Relaxed structures from a DFT study of Ag on Ru's site at the prismatic ⟨a⟩ edge dislocation in Ru (P63/mmc)

They can include metastable forms and reference structures, such as a clean host or a free molecule. Learned potentials proposed many of the starting structures, and made any amorphous part.

The defect in the dipole's cell (AgRu647), relaxed in PBEsol with the first 426 atoms held:
648
Lattice="36.5623 0 0 1.2785 27.9945 0 0 0 8.4954" pbc="T T T"
Ru 19.19 1.385 0.001
Ru 16.396 1.511 0.001
Ru 13.59 1.647 0.001
Ru 35.95 1.571 0.001
Ru 2.203 1.706 0.001
Ru 5.069 1.844 0.001
Ru 10.767 1.772 0.001
Ru 7.897 1.909 0.001
Ru 20.654 3.629 0.001
Ru 23.401 3.554 0.001
Ru 17.89 3.741 0.001
Ru 31.65 3.666 0.001
Ru 34.426 3.784 0.001
Ru 0.657 3.914 0.001
Ru 15.121 3.865 0.001
Ru 12.313 3.998 0.001
Ru 3.474 4.056 0.001
Ru 9.509 4.143 0.001
Ru 6.395 4.243 0.001
Ru 22.066 5.915 0.001
Ru 24.777 5.869 0.001
Ru 27.488 5.876 0.001
Ru 30.207 5.932 0.001
Ru 19.352 6 0.001
Ru 32.933 6.026 0.001
Ru 16.627 6.112 0.001
Ru 35.669 6.143 0.001
Ru 13.882 6.231 0.001
Ru 1.887 6.271 0.001
Ru 4.671 6.44 0
Ru 8.126 6.424 0.002
Ru 11.076 6.373 0.001
Ru 23.445 8.224 0.001
Ru 26.122 8.202 0.002
Ru 28.802 8.229 0.001
Ru 20.774 8.295 0.001
Ru 31.477 8.304 0.001
Ru 18.115 8.397 0.001
Ru 34.137 8.417 0.001
Ru 15.479 8.521 0.001
Ru 36.764 8.554 0.001
Ru 2.775 8.739 0.001
Ru 12.884 8.674 0.001
Ru 5.314 8.927 0
Ru 10.343 8.872 0.001
Ru 7.816 8.973 0
Ru 24.787 10.545 0.002
Ru 27.44 10.544 0.001
Ru 22.142 10.601 0.001
Ru 30.089 10.6 0.002
Ru 19.509 10.702 0.001
Ru 32.725 10.705 0.001
Ru 16.89 10.828 0.001
Ru 35.343 10.842 0.001
Ru 1.378 11.002 0.001
Ru 14.286 10.968 0.001
Ru 11.699 11.111 0
Ru 3.963 11.15 0
Ru 9.12 11.232 0
Ru 6.54 11.268 0
Ru 20.863 13.015 0.002
Ru 18.256 13.143 0.001
Ru 15.657 13.281 0.001
Ru 36.562 13.297 0.001
Ru 2.6 13.446 0.001
Ru 13.059 13.422 0.001
Ru 10.453 13.534 0
Ru 5.211 13.555 0
Ru 7.834 13.588 0
Ru 19.609 15.453 0.001
Ru 17.01 15.596 0.001
Ru 1.245 15.732 0.001
Ru 14.404 15.726 0.001
Ru 3.868 15.844 0.001
Ru 11.784 15.834 0.001
Ru 6.508 15.903 0
Ru 9.151 15.898 0
Ru 18.384 17.911 0.001
Ru 15.769 18.034 0.001
Ru 2.503 18.141 0.001
Ru 13.133 18.141 0.001
Ru 5.159 18.216 0.001
Ru 7.822 18.243 0
Ru 10.483 18.217 0.001
Ru 17.189 20.329 0.001
Ru 14.523 20.439 0.001
Ru 3.776 20.514 0.001
Ru 11.845 20.524 0.001
Ru 6.469 20.566 0.001
Ru 9.158 20.57 0.001
Ru 15.982 22.708 0.001
Ru 13.249 22.813 0.001
Ru 5.077 22.868 0.001
Ru 7.804 22.904 0.001
Ru 10.526 22.884 0.001
Ru 17.467 24.945 0.001
Ru 3.651 25.136 0.001
Ru 14.694 25.067 0.001
Ru 6.417 25.216 0.001
Ru 9.171 25.229 0.001
Ru 11.925 25.176 0.001
Ru 18.981 27.157 0.001
Ru 16.175 27.292 0.001
Ru 2.173 27.36 0.001
Ru 13.38 27.418 0.001
Ru 4.981 27.483 0.001
Ru 10.567 27.534 0.001
Ru 7.786 27.562 0.001
Ru 17.763 0.703 2.125
Ru 14.957 0.839 2.125
Ru 0.827 0.902 2.125
Ru 3.659 1.037 2.125
Ru 12.157 0.965 2.125
Ru 6.496 1.134 2.125
Ru 9.307 1.102 2.125
Ru 22.014 2.82 2.125
Ru 19.245 2.928 2.125
Ru 16.472 3.05 2.125
Ru 33.07 2.978 2.125
Ru 35.86 3.106 2.125
Ru 2.108 3.243 2.125
Ru 13.678 3.187 2.125
Ru 10.872 3.315 2.124
Ru 4.968 3.399 2.125
Ru 7.934 3.515 2.124
Ru 23.413 5.112 2.125
Ru 26.134 5.093 2.125
Ru 28.861 5.13 2.125
Ru 20.689 5.183 2.125
Ru 31.595 5.213 2.125
Ru 17.957 5.288 2.125
Ru 34.339 5.323 2.125
Ru 0.541 5.446 2.125
Ru 15.217 5.404 2.125
Ru 12.43 5.527 2.125
Ru 3.346 5.568 2.125
Ru 6.318 5.638 2.125
Ru 9.603 5.611 2.124
Ru 24.779 7.427 2.125
Ru 27.469 7.432 2.125
Ru 22.092 7.472 2.125
Ru 30.161 7.484 2.125
Ru 19.414 7.556 2.125
Ru 32.845 7.577 2.125
Ru 16.748 7.666 2.125
Ru 35.508 7.695 2.125
Ru 1.57 7.84 2.125
Ru 14.112 7.795 2.125
Ru 4.108 8.04 2.125
Ru 6.596 8.019 2.122
Ru 11.534 7.96 2.124
Ru 9.025 8.075 2.125
Ru 23.453 9.779 2.125
Ru 26.115 9.755 2.125
Ru 28.778 9.782 2.125
Ru 20.803 9.855 2.125
Ru 31.433 9.858 2.125
Ru 18.169 9.961 2.125
Ru 34.069 9.974 2.125
Ru 15.552 10.085 2.125
Ru 36.681 10.11 2.125
Ru 12.957 10.219 2.124
Ru 2.706 10.267 2.124
Ru 5.28 10.43 2.124
Ru 10.38 10.374 2.124
Ru 7.823 10.495 2.124
Ru 22.152 12.162 2.125
Ru 19.533 12.269 2.125
Ru 16.926 12.399 2.125
Ru 35.298 12.409 2.125
Ru 14.328 12.541 2.125
Ru 1.331 12.571 2.125
Ru 3.927 12.704 2.124
Ru 11.735 12.678 2.124
Ru 6.529 12.803 2.124
Ru 9.135 12.777 2.124
Ru 20.877 14.573 2.125
Ru 18.28 14.714 2.125
Ru 15.679 14.852 2.125
Ru 2.579 14.997 2.124
Ru 13.073 14.981 2.124
Ru 5.198 15.096 2.124
Ru 7.83 15.126 2.124
Ru 10.457 15.081 2.124
Ru 17.046 17.167 2.125
Ru 14.427 17.294 2.125
Ru 3.847 17.399 2.124
Ru 11.796 17.395 2.124
Ru 6.497 17.454 2.124
Ru 9.149 17.451 2.124
Ru 18.457 19.474 2.125
Ru 15.822 19.598 2.125
Ru 13.163 19.7 2.124
Ru 5.136 19.769 2.124
Ru 7.815 19.795 2.124
Ru 10.493 19.772 2.124
Ru 17.312 21.883 2.125
Ru 14.585 21.995 2.125
Ru 3.73 22.066 2.125
Ru 6.45 22.121 2.124
Ru 9.16 22.127 2.124
Ru 11.872 22.081 2.124
Ru 16.049 24.255 2.125
Ru 5.052 24.422 2.124
Ru 10.537 24.442 2.125
Ru 13.284 24.367 2.125
Ru 7.796 24.463 2.124
Ru 17.544 26.485 2.125
Ru 14.748 26.611 2.125
Ru 3.606 26.682 2.125
Ru 11.949 26.733 2.125
Ru 6.4 26.777 2.125
Ru 9.174 26.795 2.124
Ru 19.19 1.385 4.249
Ru 16.396 1.511 4.249
Ru 13.59 1.647 4.249
Ru 35.95 1.571 4.249
Ru 2.203 1.706 4.249
Ru 5.069 1.844 4.248
Ru 10.767 1.772 4.249
Ru 7.897 1.909 4.248
Ru 20.654 3.629 4.249
Ru 23.401 3.554 4.249
Ru 17.89 3.741 4.249
Ru 31.65 3.666 4.249
Ru 34.426 3.784 4.249
Ru 0.657 3.914 4.249
Ru 15.121 3.864 4.249
Ru 12.313 3.998 4.249
Ru 3.474 4.056 4.248
Ru 9.509 4.143 4.249
Ru 6.395 4.243 4.249
Ru 22.066 5.915 4.249
Ru 24.777 5.869 4.249
Ru 27.488 5.876 4.249
Ru 30.207 5.932 4.249
Ru 19.352 6 4.249
Ru 32.933 6.026 4.249
Ru 16.627 6.112 4.249
Ru 35.669 6.143 4.249
Ru 13.882 6.231 4.248
Ru 1.887 6.271 4.248
Ru 4.671 6.439 4.248
Ru 8.126 6.424 4.25
Ru 11.076 6.373 4.249
Ru 23.445 8.224 4.249
Ru 26.122 8.202 4.249
Ru 28.802 8.229 4.249
Ru 20.774 8.295 4.249
Ru 31.477 8.304 4.249
Ru 18.115 8.397 4.249
Ru 34.137 8.417 4.249
Ru 15.479 8.521 4.249
Ru 36.764 8.554 4.249
Ru 2.775 8.739 4.248
Ru 12.884 8.674 4.248
Ru 5.314 8.927 4.248
Ru 10.343 8.872 4.249
Ru 7.816 8.973 4.247
Ru 24.787 10.545 4.249
Ru 27.44 10.544 4.249
Ru 22.142 10.601 4.249
Ru 30.089 10.6 4.249
Ru 19.509 10.702 4.249
Ru 32.725 10.705 4.249
Ru 16.89 10.828 4.249
Ru 35.343 10.842 4.249
Ru 1.378 11.002 4.248
Ru 14.286 10.968 4.249
Ru 11.699 11.111 4.248
Ru 3.963 11.15 4.248
Ru 9.12 11.232 4.248
Ru 6.54 11.268 4.248
Ru 20.863 13.015 4.249
Ru 18.256 13.143 4.249
Ru 15.657 13.281 4.249
Ru 36.562 13.297 4.249
Ru 2.6 13.446 4.248
Ru 13.059 13.422 4.248
Ru 10.453 13.534 4.248
Ru 5.211 13.555 4.248
Ru 7.834 13.588 4.248
Ru 19.609 15.453 4.249
Ru 17.01 15.596 4.249
Ru 1.245 15.732 4.248
Ru 14.404 15.726 4.248
Ru 3.868 15.844 4.248
Ru 11.784 15.834 4.248
Ru 6.508 15.903 4.248
Ru 9.151 15.898 4.248
Ru 18.384 17.911 4.249
Ru 15.769 18.034 4.249
Ru 2.503 18.141 4.248
Ru 13.133 18.141 4.248
Ru 5.159 18.216 4.248
Ru 7.822 18.243 4.248
Ru 10.483 18.217 4.248
Ru 17.189 20.329 4.249
Ru 14.523 20.439 4.248
Ru 3.776 20.514 4.248
Ru 11.845 20.524 4.248
Ru 6.469 20.566 4.248
Ru 9.158 20.57 4.248
Ru 15.982 22.708 4.249
Ru 13.249 22.813 4.248
Ru 5.077 22.868 4.248
Ru 7.804 22.904 4.248
Ru 10.526 22.884 4.248
Ru 17.467 24.945 4.249
Ru 3.651 25.136 4.249
Ru 14.694 25.067 4.249
Ru 6.417 25.216 4.248
Ru 9.171 25.229 4.248
Ru 11.925 25.176 4.248
Ru 18.981 27.157 4.249
Ru 16.175 27.292 4.249
Ru 2.173 27.36 4.249
Ru 13.38 27.418 4.249
Ru 4.981 27.483 4.249
Ru 10.567 27.534 4.248
Ru 7.786 27.562 4.248
Ru 17.763 0.703 6.373
Ru 14.957 0.839 6.372
Ru 0.827 0.902 6.372
Ru 3.659 1.037 6.372
Ru 12.157 0.965 6.373
Ru 6.496 1.134 6.372
Ru 9.307 1.102 6.372
Ru 22.014 2.82 6.373
Ru 19.245 2.928 6.373
Ru 16.472 3.05 6.373
Ru 33.07 2.978 6.373
Ru 35.86 3.106 6.372
Ru 2.108 3.243 6.372
Ru 13.678 3.187 6.373
Ru 10.872 3.315 6.372
Ru 4.968 3.399 6.372
Ru 7.934 3.515 6.372
Ru 23.413 5.112 6.373
Ru 26.134 5.093 6.373
Ru 28.861 5.13 6.373
Ru 20.689 5.183 6.373
Ru 31.595 5.213 6.373
Ru 17.957 5.288 6.373
Ru 34.339 5.323 6.372
Ru 0.541 5.446 6.372
Ru 15.217 5.404 6.373
Ru 12.43 5.527 6.373
Ru 3.346 5.568 6.373
Ru 6.318 5.638 6.373
Ru 9.602 5.611 6.372
Ru 24.779 7.427 6.373
Ru 27.469 7.432 6.373
Ru 22.092 7.472 6.373
Ru 30.161 7.484 6.373
Ru 19.414 7.556 6.373
Ru 32.845 7.577 6.372
Ru 16.748 7.666 6.373
Ru 35.508 7.695 6.373
Ru 1.57 7.84 6.373
Ru 14.112 7.795 6.372
Ru 4.108 8.04 6.372
Ru 6.596 8.019 6.37
Ru 11.534 7.96 6.372
Ru 9.025 8.075 6.372
Ru 23.453 9.779 6.373
Ru 26.115 9.755 6.373
Ru 28.778 9.782 6.373
Ru 20.803 9.855 6.373
Ru 31.433 9.858 6.373
Ru 18.169 9.961 6.373
Ru 34.069 9.974 6.373
Ru 15.552 10.085 6.372
Ru 36.681 10.11 6.372
Ru 12.957 10.219 6.372
Ru 2.706 10.267 6.372
Ru 5.28 10.43 6.371
Ru 10.38 10.374 6.372
Ru 7.823 10.495 6.371
Ru 22.152 12.162 6.373
Ru 19.533 12.269 6.373
Ru 16.926 12.399 6.372
Ru 35.298 12.409 6.372
Ru 14.328 12.541 6.372
Ru 1.331 12.571 6.372
Ru 3.927 12.704 6.372
Ru 11.735 12.678 6.372
Ru 6.529 12.803 6.371
Ru 9.135 12.777 6.371
Ru 20.877 14.573 6.373
Ru 18.28 14.714 6.372
Ru 15.679 14.852 6.372
Ru 2.579 14.997 6.372
Ru 13.073 14.981 6.372
Ru 5.198 15.096 6.371
Ru 7.83 15.126 6.372
Ru 10.457 15.081 6.371
Ru 17.046 17.167 6.372
Ru 14.427 17.294 6.372
Ru 3.847 17.399 6.372
Ru 11.796 17.395 6.372
Ru 6.497 17.454 6.372
Ru 9.149 17.451 6.372
Ru 18.457 19.474 6.373
Ru 15.822 19.598 6.372
Ru 13.163 19.7 6.372
Ru 5.136 19.769 6.372
Ru 7.815 19.795 6.372
Ru 10.493 19.772 6.372
Ru 17.312 21.883 6.372
Ru 14.585 21.995 6.372
Ru 3.73 22.066 6.372
Ru 6.45 22.121 6.372
Ru 9.16 22.127 6.372
Ru 11.872 22.081 6.372
Ru 16.049 24.255 6.372
Ru 5.052 24.422 6.372
Ru 10.537 24.442 6.372
Ru 13.284 24.367 6.372
Ru 7.796 24.463 6.372
Ru 17.544 26.485 6.372
Ru 14.748 26.611 6.372
Ru 3.606 26.682 6.372
Ru 11.949 26.733 6.372
Ru 6.4 26.777 6.372
Ru 9.174 26.795 6.372
Ru 24.763 1.199 0.002
Ru 27.533 1.207 0.002
Ru 21.972 1.279 0.001
Ru 30.317 1.292 0.002
Ru 33.133 1.437 0.001
Ru 26.144 3.531 0.001
Ru 28.887 3.569 0.002
Ru 23.48 12.92 0.002
Ru 26.106 12.872 0.001
Ru 28.74 12.897 0.001
Ru 31.361 12.993 0.001
Ru 33.966 13.134 0.001
Ru 24.807 15.232 0.002
Ru 27.414 15.19 0.003
Ru 22.205 15.322 0.001
Ru 30.019 15.277 0.001
Ru 32.614 15.422 0.002
Ru 35.205 15.582 0.001
Ru 26.14 17.519 -0.001
Ru 23.569 17.639 0.002
Ru 31.247 17.714 0.001
Ru 20.989 17.78 0.002
Ru 33.833 17.876 0.001
Ru 36.437 18.023 0.002
Ru 24.943 19.886 0.002
Ru 27.405 19.989 0.009
Ru 22.427 20.063 0.002
Ru 19.829 20.2 0.002
Ru 1.099 20.422 0.002
Ru 21.466 22.477 0.002
Ru 18.713 22.591 0.001
Ru 36.171 22.674 0.002
Ru 2.345 22.787 0.001
Ru 28.891 24.463 0.017
Ru 23.039 24.692 0.003
Ru 20.237 24.819 0.001
Ru 34.641 24.886 0.003
Ru 37.432 25.023 0.001
Ru 27.434 26.846 0.002
Ru 24.586 26.932 0
Ru 30.235 26.914 0.001
Ru 21.765 27.039 0.001
Ru 33.105 27.084 0.004
Ru 35.917 27.227 0.001
Ru 26.152 0.424 2.125
Ru 23.345 0.487 2.125
Ru 28.934 0.484 2.125
Ru 20.552 0.585 2.125
Ru 31.762 0.63 2.125
Ru 34.571 0.768 2.125
Ru 24.771 2.765 2.125
Ru 27.523 2.774 2.125
Ru 30.283 2.849 2.125
Ru 24.786 12.101 2.125
Ru 27.429 12.094 2.125
Ru 30.07 12.151 2.125
Ru 32.694 12.261 2.125
Ru 26.105 14.41 2.125
Ru 28.732 14.435 2.125
Ru 23.487 14.469 2.125
Ru 31.345 14.539 2.125
Ru 33.943 14.694 2.125
Ru 36.538 14.856 2.125
Ru 27.422 16.728 2.125
Ru 24.836 16.783 2.125
Ru 29.993 16.819 2.125
Ru 22.249 16.892 2.125
Ru 19.657 17.032 2.125
Ru 32.57 16.995 2.125
Ru 35.168 17.143 2.125
Ru 1.216 17.293 2.125
Ru 26.171 19.021 2.124
Ru 28.679 19.025 2.125
Ru 23.625 19.159 2.125
Ru 31.194 19.242 2.125
Ru 21.069 19.33 2.125
Ru 33.762 19.429 2.125
Ru 36.375 19.582 2.125
Ru 2.464 19.693 2.125
Ru 25.57 21.499 2.124
Ru 22.819 21.659 2.125
Ag 28.974 21.665 2.125
Ru 32.146 21.673 2.126
Ru 20.032 21.761 2.125
Ru 34.826 21.86 2.125
Ru 1.014 21.97 2.125
Ru 27.241 23.807 2.125
Ru 24.412 23.891 2.125
Ru 30.525 23.909 2.126
Ru 21.584 24.008 2.125
Ru 18.81 24.131 2.125
Ru 33.265 24.083 2.126
Ru 36.084 24.213 2.125
Ru 2.288 24.334 2.125
Ru 25.987 26.124 2.125
Ru 28.843 26.076 2.126
Ru 23.14 26.24 2.125
Ru 31.705 26.264 2.125
Ru 20.335 26.356 2.125
Ru 34.554 26.422 2.125
Ru 37.358 26.56 2.125
Ru 24.763 1.199 4.249
Ru 27.533 1.207 4.249
Ru 21.972 1.279 4.25
Ru 30.317 1.292 4.249
Ru 33.132 1.437 4.249
Ru 26.143 3.531 4.249
Ru 28.887 3.569 4.249
Ru 23.48 12.92 4.249
Ru 26.106 12.872 4.249
Ru 28.74 12.897 4.25
Ru 31.361 12.993 4.25
Ru 33.966 13.134 4.248
Ru 24.807 15.232 4.249
Ru 27.414 15.19 4.247
Ru 22.205 15.322 4.249
Ru 30.019 15.277 4.249
Ru 32.614 15.422 4.248
Ru 35.205 15.582 4.249
Ru 23.569 17.64 4.248
Ru 31.248 17.714 4.25
Ru 20.989 17.78 4.249
Ru 33.833 17.876 4.25
Ru 36.437 18.023 4.248
Ru 24.943 19.887 4.249
Ru 27.405 19.988 4.236
Ru 22.427 20.063 4.248
Ru 19.829 20.2 4.249
Ru 1.099 20.422 4.248
Ru 21.466 22.477 4.248
Ru 18.713 22.591 4.249
Ru 36.171 22.674 4.248
Ru 2.345 22.787 4.249
Ru 28.89 24.463 4.234
Ru 23.039 24.692 4.247
Ru 20.237 24.819 4.249
Ru 34.641 24.887 4.248
Ru 37.432 25.023 4.25
Ru 27.434 26.846 4.249
Ru 21.765 27.039 4.249
Ru 33.105 27.085 4.246
Ru 35.917 27.227 4.25
Ru 26.14 17.519 4.251
Ru 28.683 17.536 4.256
Ru 29.867 19.97 4.293
Ru 32.4 20.138 4.251
Ru 35.006 20.299 4.253
Ru 24.289 22.382 4.252
Ru 27.243 22.361 4.28
Ru 30.659 22.373 4.281
Ru 33.402 22.547 4.254
Ru 25.861 24.578 4.266
Ru 31.83 24.749 4.257
Ru 24.586 26.931 4.25
Ru 30.235 26.914 4.25
Ru 26.155 0.424 6.373
Ru 23.347 0.485 6.373
Ru 28.932 0.486 6.373
Ru 20.552 0.585 6.373
Ru 31.761 0.629 6.373
Ru 34.572 0.769 6.373
Ru 24.771 2.765 6.373
Ru 27.523 2.776 6.373
Ru 30.283 2.849 6.373
Ru 24.785 12.101 6.373
Ru 27.429 12.094 6.373
Ru 30.069 12.15 6.373
Ru 32.694 12.261 6.373
Ru 26.105 14.411 6.373
Ru 28.731 14.437 6.373
Ru 23.487 14.468 6.373
Ru 31.344 14.542 6.373
Ru 33.943 14.693 6.373
Ru 36.539 14.856 6.373
Ru 27.413 16.719 6.372
Ru 24.832 16.782 6.373
Ru 29.993 16.828 6.373
Ru 22.248 16.892 6.373
Ru 19.656 17.032 6.373
Ru 32.573 16.986 6.373
Ru 35.169 17.146 6.373
Ru 1.217 17.292 6.372
Ru 26.162 19.024 6.372
Ru 28.643 19.058 6.373
Ru 23.621 19.157 6.373
Ru 31.193 19.234 6.373
Ru 21.068 19.331 6.373
Ru 33.758 19.43 6.373
Ru 36.375 19.58 6.373
Ru 2.465 19.693 6.372
Ru 25.581 21.506 6.374
Ru 29.164 21.587 6.376
Ru 22.818 21.654 6.373
Ru 32.091 21.693 6.373
Ru 20.032 21.762 6.373
Ru 34.838 21.857 6.373
Ru 1.012 21.971 6.373
Ru 27.337 23.767 6.373
Ru 24.392 23.889 6.372
Ru 30.478 23.911 6.373
Ru 21.589 24.007 6.372
Ru 18.808 24.131 6.373
Ru 33.272 24.084 6.373
Ru 36.08 24.213 6.373
Ru 2.289 24.333 6.373
Ru 25.999 26.133 6.373
Ru 28.836 26.076 6.373
Ru 23.138 26.238 6.373
Ru 31.714 26.281 6.373
Ru 20.336 26.356 6.372
Ru 34.548 26.421 6.373
Ru 37.359 26.56 6.373
Ru 28.683 17.536 8.49
Ru 29.867 19.969 8.455
Ru 32.4 20.138 8.494
Ru 35.006 20.299 8.493
Ru 24.288 22.382 8.494
Ru 27.243 22.362 8.467
Ru 30.66 22.374 8.465
Ru 33.402 22.547 8.492
Ru 25.86 24.578 8.481
Ru 31.829 24.749 8.49
